Relaxed crystal structures

Tl23Hg(P2O7)6 (P1), relaxed in r2SCAN:
{"group": "P1", "cell": {"a": 10.099, "b": 17.623, "c": 14.963, "alpha": 90.17, "beta": 90.27, "gamma": 90.18}, "sites": [["Hg", "1a", 0.9041, 0.4968, 0.1138], ["Hg", "1a", 0.3328, 0.0004, 0.0114], ["Tl", "1a", 0.3409, 0.3313, 0.0238], ["Tl", "1a", 0.3332, 0.6638, 0.027], ["Tl", "1a", 0.8244, 0.1633, 0.021], ["Tl", "1a", 0.8327, 0.8333, 0.0216], ["Tl", "1a", 0.3663, 0.015, 0.2824], ["Tl", "1a", 0.3103, 0.3104, 0.2895], ["Tl", "1a", 0.3001, 0.6832, 0.2896], ["Tl", "1a", 0.8041, 0.162, 0.286], ["Tl", "1a", 0.8175, 0.4991, 0.3182], ["Tl", "1a", 0.8558, 0.8169, 0.288], ["Tl", "1a", 0.3343, 0.0037, 0.5292], ["Tl", "1a", 0.3366, 0.3333, 0.5345], ["Tl", "1a", 0.3313, 0.664, 0.5279], ["Tl", "1a", 0.8291, 0.1646, 0.5296], ["Tl", "1a", 0.8343, 0.5038, 0.5388], ["Tl", "1a", 0.8364, 0.8331, 0.5277], ["Tl", "1a", 0.3263, 0.0152, 0.7994], ["Tl", "1a", 0.3623, 0.3269, 0.7915], ["Tl", "1a", 0.3099, 0.6636, 0.7866], ["Tl", "1a", 0.8116, 0.1516, 0.7892], ["Tl", "1a", 0.8261, 0.5169, 0.7949], ["Tl", "1a", 0.8605, 0.8296, 0.7855], ["Tl", "1a", 0.6466, -0.0014, 0.9749], ["Tl", "1a", 0.6794, 0.3374, 0.9708], ["Tl", "1a", 0.6644, 0.6658, 0.9724], ["Tl", "1a", 0.1729, 0.1586, 0.9762], ["Tl", "1a", 0.1599, 0.497, 0.9738], ["Tl", "1a", 0.1752, 0.8429, 0.965], ["Tl", "1a", 0.6553, 0.9823, 0.7124], ["Tl", "1a", 0.6958, 0.3356, 0.7132], ["Tl", "1a", 0.6443, 0.6782, 0.7124], ["Tl", "1a", 0.1464, 0.1755, 0.7151], ["Tl", "1a", 0.1655, 0.4841, 0.714], ["Tl", "1a", 0.19, 0.8448, 0.706], ["Tl", "1a", 0.6677, -0.0029, 0.4672], ["Tl", "1a", 0.6672, 0.3328, 0.4767], ["Tl", "1a", 0.6661, 0.6697, 0.4727], ["Tl", "1a", 0.1591, 0.1658, 0.4702], ["Tl", "1a", 0.1679, 0.4977, 0.4711], ["Tl", "1a", 0.1689, 0.8372, 0.4703], ["Tl", "1a", 0.6784, 0.9787, 0.2047], ["Tl", "1a", 0.6432, 0.3365, 0.2144], ["Tl", "1a", 0.6375, 0.6658, 0.212], ["Tl", "1a", 0.1409, 0.1461, 0.207], ["Tl", "1a", 0.2196, 0.4942, 0.2177], ["Tl", "1a", 0.1835, 0.8607, 0.2045], ["P", "1a", 0.9902, -0.0019, 0.1054], ["P", "1a", 0.0065, 0.3268, 0.1012], ["P", "1a", -0.0003, 0.6716, 0.0973], ["P", "1a", 0.5009, 0.1698, 0.1124], ["P", "1a", 0.5223, 0.499, 0.108], ["P", "1a", 0.4977, 0.829, 0.1045], ["P", "1a", -0.0054, -0.0004, 0.3885], ["P", "1a", 0.0018, 0.335, 0.392], ["P", "1a", 0, 0.6623, 0.3958], ["P", "1a", 0.4979, 0.1686, 0.3958], ["P", "1a", 0.5046, 0.499, 0.3956], ["P", "1a", 0.4993, 0.8322, 0.3869], ["P", "1a", -0.0049, 0.0003, 0.6057], ["P", "1a", 0.0041, 0.3341, 0.6079], ["P", "1a", 0.0013, 0.666, 0.612], ["P", "1a", 0.499, 0.1669, 0.6126], ["P", "1a", 0.5013, 0.5009, 0.6123], ["P", "1a", 0.4999, 0.8334, 0.6034], ["P", "1a", -0.0074, 0.0001, 0.8894], ["P", "1a", 0.0047, 0.3336, 0.8875], ["P", "1a", 0.0077, 0.6707, 0.8878], ["P", "1a", 0.4997, 0.1681, 0.8954], ["P", "1a", 0.5132, 0.4996, 0.8967], ["P", "1a", 0.498, 0.8306, 0.8872], ["O", "1a", 0.0027, -0.0065, -0.002], ["O", "1a", 0.9919, 0.3446, -0.003], ["O", "1a", 1.0283, 0.69, -0.0058], ["O", "1a", 0.4956, 0.1665, 0.0033], ["O", "1a", 0.5562, 0.5006, 0.0023], ["O", "1a", 0.4858, 0.8264, -0.0041], ["O", "1a", -0.0153, 0.0014, 0.497], ["O", "1a", 0.018, 0.336, 0.5006], ["O", "1a", -0.0037, 0.6571, 0.5035], ["O", "1a", 0.4954, 0.168, 0.5032], ["O", "1a", 0.5005, 0.497, 0.5034], ["O", "1a", 0.4999, 0.8352, 0.4956], ["O", "1a", 0.1308, -0.0032, 0.1421], ["O", "1a", 0.9199, 0.0722, 0.1285], ["O", "1a", 0.91, 0.9282, 0.1325], ["O", "1a", 0.9073, 0.3852, 0.1436], ["O", "1a", 0.1478, 0.3427, 0.1293], ["O", "1a", 0.9549, 0.2487, 0.1223], ["O", "1a", 0.8879, 0.6095, 0.0955], ["O", "1a", 0.1285, 0.6445, 0.1368], ["O", "1a", 0.9409, 0.743, 0.1359], ["O", "1a", 0.6481, 0.1715, 0.1364], ["O", "1a", 0.4324, 0.2442, 0.1373], ["O", "1a", 0.4283, 0.1, 0.1444], ["O", "1a", 0.658, 0.4969, 0.1523], ["O", "1a", 0.4443, 0.5708, 0.1301], ["O", "1a", 0.4402, 0.4278, 0.127], ["O", "1a", 0.6452, 0.8332, 0.1273], ["O", "1a", 0.4221, 0.898, 0.1362], ["O", "1a", 0.4352, 0.7542, 0.1352], ["O", "1a", 0.1416, -0.0033, 0.6296], ["O", "1a", 0.9297, 0.0738, 0.6361], ["O", "1a", 0.9188, 0.9297, 0.6344], ["O", "1a", 0.1465, 0.3349, 0.6426], ["O", "1a", 0.9289, 0.4054, 0.6357], ["O", "1a", 0.93, 0.2617, 0.6323], ["O", "1a", 0.1477, 0.6689, 0.6368], ["O", "1a", 0.9272, 0.7386, 0.6342], ["O", "1a", 0.9318, 0.5945, 0.6457], ["O", "1a", 0.6451, 0.1698, 0.6381], ["O", "1a", 0.4233, 0.2376, 0.6411], ["O", "1a", 0.4309, 0.0933, 0.6389], ["O", "1a", 0.6466, 0.4973, 0.6405], ["O", "1a", 0.4363, 0.576, 0.6365], ["O", "1a", 0.4217, 0.4319, 0.6417], ["O", "1a", 0.6448, 0.8347, 0.6326], ["O", "1a", 0.426, 0.9044, 0.6331], ["O", "1a", 0.4296, 0.7604, 0.6308], ["O", "1a", 0.8511, 0.0034, 0.3564], ["O", "1a", 0.0747, 0.0695, 0.3626], ["O", "1a", 0.0617, 0.9251, 0.3637], ["O", "1a", 0.8543, 0.3365, 0.3715], ["O", "1a", 0.0737, 0.4064, 0.3611], ["O", "1a", 0.0705, 0.2624, 0.3617], ["O", "1a", 0.8556, 0.6627, 0.3653], ["O", "1a", 0.0715, 0.7359, 0.3708], ["O", "1a", 0.0751, 0.5924, 0.3647], ["O", "1a", 0.3532, 0.1696, 0.3653], ["O", "1a", 0.573, 0.2398, 0.368], ["O", "1a", 0.5684, 0.0963, 0.366], ["O", "1a", 0.3605, 0.4982, 0.365], ["O", "1a", 0.5787, 0.571, 0.3693], ["O", "1a", 0.5813, 0.4283, 0.3677], ["O", "1a", 0.3534, 0.8275, 0.3599], ["O", "1a", 0.5663, 0.9054, 0.3579], ["O", "1a", 0.5756, 0.761, 0.3615], ["O", "1a", 0.8462, 0.0047, 0.866], ["O", "1a", 0.069, 0.0716, 0.8641], ["O", "1a", 0.0583, 0.9277, 0.8555], ["O", "1a", 0.861, 0.3341, 0.8565], ["O", "1a", 0.0821, 0.4041, 0.8596], ["O", "1a", 0.0765, 0.2598, 0.8704], ["O", "1a", 0.8598, 0.6627, 0.8706], ["O", "1a", 0.0704, 0.7401, 0.8449], ["O", "1a", 0.0832, 0.5976, 0.8691], ["O", "1a", 0.3554, 0.1668, 0.8642], ["O", "1a", 0.5703, 0.2412, 0.8689], ["O", "1a", 0.5751, 0.0974, 0.8661], ["O", "1a", 0.3634, 0.5046, 0.889], ["O", "1a", 0.5843, 0.569, 0.8592], ["O", "1a", 0.5691, 0.425, 0.8617], ["O", "1a", 0.3549, 0.8297, 0.8541], ["O", "1a", 0.571, 0.9038, 0.8648], ["O", "1a", 0.574, 0.7599, 0.8597]]}

Tl31In(P2O7)8 (P3), relaxed in r2SCAN:
{"group": "P3", "cell": {"a": 11.625, "c": 14.951}, "sites": [["In", "1c", "2/3", "1/3", 0.038], ["P", "1a", 0, 0, 0.1097], ["P", "1a", 0, 0, 0.3916], ["P", "1a", 0, 0, 0.6091], ["P", "1a", 0, 0, 0.8925], ["P", "3d", 0.5042, 0.4998, 0.1062], ["P", "3d", 0.497, 0.4981, 0.3901], ["P", "3d", 0.4961, 0.4979, 0.6072], ["P", "3d", 0.5001, 0.5028, 0.8896], ["Tl", "1c", "2/3", "1/3", 0.2958], ["Tl", "1c", "2/3", "1/3", 0.5299], ["Tl", "1c", "2/3", "1/3", 0.8136], ["Tl", "3d", 0.1673, 0.834, 0.0304], ["Tl", "3d", 0.1859, 0.8525, 0.2926], ["Tl", "3d", 0.1665, 0.8339, 0.5297], ["Tl", "3d", 0.1479, 0.8245, 0.7891], ["Tl", "1b", "1/3", "2/3", 0.9678], ["Tl", "1b", "1/3", "2/3", 0.7107], ["Tl", "1b", "1/3", "2/3", 0.4689], ["Tl", "1b", "1/3", "2/3", 0.2094], ["Tl", "3d", 0.8322, 0.1695, 0.9714], ["Tl", "3d", 0.8409, 0.1887, 0.7082], ["Tl", "3d", 0.8325, 0.1654, 0.4711], ["Tl", "3d", 0.8188, 0.1458, 0.2094], ["O", "1a", 0, 0, 0.0015], ["O", "1a", 0, 0, 0.5], ["O", "3d", 0.5018, 0.5109, -0.0016], ["O", "3d", 0.4885, 0.4952, 0.4985], ["O", "3d", 0.0661, 0.9208, 0.1381], ["O", "3d", 0.579, 0.4257, 0.1279], ["O", "3d", 0.5762, 0.6426, 0.1395], ["O", "3d", 0.3597, 0.4219, 0.136], ["O", "3d", 0.0796, 0.9341, 0.6365], ["O", "3d", 0.5693, 0.4249, 0.6335], ["O", "3d", 0.5725, 0.6438, 0.6342], ["O", "3d", 0.3519, 0.4272, 0.6379], ["O", "3d", 0.9337, 0.0791, 0.3633], ["O", "3d", 0.4242, 0.5697, 0.3596], ["O", "3d", 0.4293, 0.3531, 0.3611], ["O", "3d", 0.644, 0.5741, 0.3654], ["O", "3d", 0.922, 0.0675, 0.8648], ["O", "3d", 0.4282, 0.5754, 0.8599], ["O", "3d", 0.4252, 0.356, 0.8648], ["O", "3d", 0.6455, 0.5723, 0.8612]]}

Tl31Ga(P2O7)8 (P3), no spin, relaxed in r2SCAN:
{"group": "P3", "cell": {"a": 11.602, "c": 14.991}, "sites": [["Ga", "1c", "2/3", "1/3", 0.0426], ["P", "1a", 0, 0, 0.1105], ["P", "1a", 0, 0, 0.3924], ["P", "1a", 0, 0, 0.6095], ["P", "1a", 0, 0, 0.8938], ["P", "3d", 0.5087, 0.4955, 0.1033], ["P", "3d", 0.4969, 0.4995, 0.3889], ["P", "3d", 0.4961, 0.4995, 0.6051], ["P", "3d", 0.4995, 0.5027, 0.8886], ["Tl", "1c", "2/3", "1/3", 0.2946], ["Tl", "1c", "2/3", "1/3", 0.5251], ["Tl", "1c", "2/3", "1/3", 0.8317], ["Tl", "3d", 0.1677, 0.8326, 0.0322], ["Tl", "3d", 0.1832, 0.8527, 0.2935], ["Tl", "3d", 0.1664, 0.8344, 0.5299], ["Tl", "3d", 0.1527, 0.8361, 0.7873], ["Tl", "1b", "1/3", "2/3", 0.9661], ["Tl", "1b", "1/3", "2/3", 0.7116], ["Tl", "1b", "1/3", "2/3", 0.468], ["Tl", "1b", "1/3", "2/3", 0.2127], ["Tl", "3d", 0.8315, 0.1696, 0.9725], ["Tl", "3d", 0.8246, 0.1875, 0.7085], ["Tl", "3d", 0.8326, 0.1653, 0.4717], ["Tl", "3d", 0.8216, 0.1484, 0.209], ["O", "1a", 0, 0, 0.0027], ["O", "1a", 0, 0, 0.5003], ["O", "3d", 0.4982, 0.5115, -0.0028], ["O", "3d", 0.4864, 0.5014, 0.4968], ["O", "3d", 0.0657, 0.9202, 0.139], ["O", "3d", 0.5843, 0.4191, 0.1182], ["O", "3d", 0.5846, 0.6368, 0.1391], ["O", "3d", 0.3661, 0.4168, 0.1368], ["O", "3d", 0.0771, 0.9311, 0.6365], ["O", "3d", 0.5706, 0.4261, 0.6283], ["O", "3d", 0.572, 0.6445, 0.6341], ["O", "3d", 0.3523, 0.4259, 0.6369], ["O", "3d", 0.9339, 0.0794, 0.3638], ["O", "3d", 0.4239, 0.5703, 0.356], ["O", "3d", 0.4298, 0.3536, 0.3619], ["O", "3d", 0.6445, 0.5753, 0.3652], ["O", "3d", 0.9243, 0.07, 0.8661], ["O", "3d", 0.4274, 0.5747, 0.8581], ["O", "3d", 0.4262, 0.3554, 0.8645], ["O", "3d", 0.6458, 0.5733, 0.8619]]}

Tl23Ga(P2O7)6 (P31m), relaxed in r2SCAN:
{"group": "P31m", "cell": {"a": 10.022, "c": 14.974}, "sites": [["Tl", "1a", 0, 0, 0], ["Tl", "1a", 0, 0, 0.2388], ["Tl", "1a", 0, 0, 0.5308], ["Tl", "2b", "1/3", "2/3", 0.0004], ["Tl", "2b", "1/3", "2/3", 0.2318], ["Tl", "2b", "1/3", "2/3", 0.4911], ["Tl", "2b", "1/3", "2/3", 0.7382], ["Tl", "3c", 0.3145, 0, 0.4147], ["Tl", "3c", 0.3292, 0, 0.6758], ["Tl", "3c", 0.3318, 0, 0.1756], ["Tl", "3c", 0.3431, 0, 0.9138], ["Ga", "1a", 0, 0, 0.7474], ["P", "3c", 0.6626, 0, 0.594], ["P", "3c", 0.6637, 0, 0.3113], ["P", "3c", 0.6671, 0, 0.0942], ["P", "3c", 0.6804, 0, 0.8092], ["O", "3c", 0.5178, 0, 0.5643], ["O", "3c", 0.5205, 0, 0.0669], ["O", "3c", 0.6547, 0, 0.7029], ["O", "3c", 0.6693, 0, 0.2024], ["O", "3c", 0.8088, 0, 0.3417], ["O", "3c", 0.8324, 0, 0.8248], ["O", "6d", 0.1464, 0.6634, 0.3378], ["O", "6d", 0.1465, 0.6883, 0.8439], ["O", "6d", 0.1463, 0.8102, 0.5679], ["O", "6d", 0.1461, 0.813, 0.0655]]}
